Relaxed structures from a DFT study of a free-standing (0001) film of 6 cation layers cut from wurtzite (P63mc) AlN; 2×2 cell, with 4 × (OH⁻ added on the positive face and H⁺ added on the negative face) per 33 Å² cell

They can include metastable forms, forms that only their symmetry keeps from distorting, and reference structures, such as a clean host or a free molecule. Many lattices were held, and may come from another functional. Learned potentials proposed many of the starting structures, and made any amorphous part.

A film (24 Al, 8 H, 24 N and 4 O atoms), relaxed in r2SCAN+rVV10:
60
Lattice="6.2034 0 0 3.1017 5.3723 0 0 0 30.4" pbc="T T F"
H 1.56 0.893 6.981
H 4.661 0.893 6.981
H 3.111 3.579 6.981
H 6.212 3.579 6.981
N 1.56 0.893 8.011
N 4.661 0.893 8.011
N 3.111 3.579 8.011
N 6.212 3.579 8.011
Al 3.111 1.788 8.623
Al 6.212 1.788 8.623
Al 4.661 4.475 8.623
Al 7.763 4.475 8.623
N 3.11 1.789 10.472
N 6.211 1.789 10.472
N 4.66 4.475 10.472
N 7.762 4.475 10.472
Al 1.558 0.893 11.148
Al 4.66 0.893 11.148
Al 3.109 3.579 11.148
Al 6.211 3.579 11.148
N 1.558 0.893 12.994
N 4.659 0.893 12.994
N 3.108 3.58 12.994
N 6.21 3.58 12.994
Al 3.108 1.789 13.666
Al 6.21 1.789 13.666
Al 4.659 4.475 13.666
Al 7.761 4.475 13.666
N 3.107 1.789 15.512
N 6.209 1.789 15.512
N 4.658 4.476 15.512
N 7.76 4.476 15.512
Al 1.556 0.894 16.184
Al 4.658 0.894 16.184
Al 3.107 3.58 16.184
Al 6.209 3.58 16.184
N 1.555 0.895 18.032
N 4.657 0.895 18.032
N 3.106 3.581 18.032
N 6.208 3.581 18.032
Al 3.106 1.79 18.693
Al 6.208 1.79 18.693
Al 4.657 4.476 18.693
Al 7.758 4.476 18.693
O 3.106 1.791 20.434
O 6.207 1.789 20.434
O 4.658 4.476 20.434
O 7.759 4.476 20.434
Al 1.556 0.894 21.603
Al 4.659 0.895 21.603
Al 3.107 3.58 21.603
Al 6.208 3.581 21.603
N 3.107 -0.001 22.401
N 1.556 2.685 22.401
N 4.658 2.685 22.401
N 3.107 5.371 22.401
H 3.107 0 23.419
H 1.555 2.685 23.419
H 4.658 2.685 23.419
H 3.107 5.37 23.419

A film (24 Al, 8 H, 24 N and 4 O atoms), relaxed in r2SCAN+rVV10:
60
Lattice="6.2034 0 0 3.1017 5.3723 0 0 0 30.5" pbc="T T F"
H 1.556 0.905 6.986
H 4.66 0.904 6.986
H 3.108 3.591 6.986
H 6.211 3.59 6.986
N 1.557 0.905 8.015
N 4.659 0.904 8.015
N 3.108 3.591 8.015
N 6.21 3.591 8.016
Al 3.108 1.8 8.631
Al 6.21 1.8 8.633
Al 4.659 4.486 8.632
Al 7.761 4.486 8.632
N 3.109 1.8 10.477
N 6.21 1.801 10.479
N 4.66 4.487 10.478
N 7.761 4.487 10.479
Al 1.558 0.906 11.158
Al 4.659 0.905 11.16
Al 3.11 3.591 11.157
Al 6.21 3.591 11.16
N 1.559 0.907 13
N 4.658 0.904 13.003
N 3.112 3.592 12.999
N 6.211 3.592 13.004
Al 3.108 1.803 13.679
Al 6.211 1.799 13.676
Al 4.658 4.491 13.676
Al 7.766 4.484 13.676
N 3.107 1.808 15.523
N 6.208 1.798 15.518
N 4.659 4.497 15.518
N 7.771 4.48 15.518
Al 1.56 0.914 16.211
Al 4.652 0.901 16.185
Al 3.124 3.594 16.213
Al 6.207 3.593 16.17
N 4.638 0.881 18.02
N 6.204 3.595 18.003
N 1.554 0.929 18.06
N 3.143 3.604 18.072
Al 7.755 4.46 18.648
Al 6.168 1.814 18.679
Al 4.703 4.513 18.736
Al 3.123 1.806 18.776
O 7.693 4.381 20.401
N 6.006 1.854 20.48
O 4.908 4.654 20.482
N 3.197 1.793 20.611
Al 4.693 0.634 21.309
Al 1.267 0.972 21.367
Al 6.18 3.536 21.532
Al 2.984 3.406 21.717
O 3.102 5.241 22.185
O 7.664 2.581 22.362
N 6.642 5.207 22.672
N 4.632 3.072 22.754
H 2.826 0.398 23.132
H 4.737 2.178 23.234
H 7.185 4.821 23.442
H 4.633 3.749 23.514

A film (24 Al, 8 H, 24 N and 4 O atoms), relaxed in r2SCAN+rVV10:
60
Lattice="6.2034 0 0 3.1017 5.3723 0 0 0 30.5" pbc="T T F"
H 1.545 0.904 6.984
H 4.648 0.903 6.983
H 3.096 3.59 6.983
H 6.198 3.589 6.983
N 1.545 0.903 8.014
N 4.647 0.903 8.013
N 3.096 3.59 8.013
N 6.198 3.589 8.013
Al 3.096 1.798 8.627
Al 6.198 1.799 8.628
Al 4.647 4.485 8.627
Al 7.749 4.485 8.628
N 3.096 1.799 10.475
N 6.196 1.799 10.477
N 4.647 4.485 10.476
N 7.748 4.485 10.477
Al 1.545 0.904 11.153
Al 4.645 0.903 11.155
Al 3.095 3.59 11.153
Al 6.197 3.59 11.156
N 1.545 0.905 12.998
N 4.644 0.902 13.001
N 3.096 3.589 12.997
N 6.196 3.589 13.002
Al 3.093 1.8 13.673
Al 6.197 1.796 13.671
Al 4.644 4.488 13.67
Al 7.749 4.482 13.672
N 3.093 1.803 15.52
N 6.195 1.793 15.517
N 4.642 4.492 15.515
N 7.75 4.477 15.518
Al 1.547 0.907 16.206
Al 4.639 0.9 16.184
Al 3.104 3.59 16.201
Al 6.188 3.587 16.169
N 4.629 0.882 18.023
N 6.179 3.586 18.006
N 1.548 0.918 18.057
N 3.115 3.602 18.059
Al 7.731 4.457 18.629
Al 6.171 1.802 18.688
Al 4.67 4.504 18.729
Al 3.106 1.81 18.769
O 7.646 4.389 20.386
N 6.063 1.823 20.496
O 4.818 4.589 20.492
N 3.207 1.826 20.6
Al 4.684 0.652 21.256
Al 1.337 0.905 21.486
Al 6.174 3.511 21.471
Al 3.022 3.441 21.704
O 9.218 5.255 22.233
O 6.394 5.283 22.429
N 7.669 2.591 22.484
N 4.664 3.102 22.766
H 4.773 2.211 23.249
H 6.657 5.128 23.34
H 7.6 2.611 23.499
H 4.64 3.79 23.517
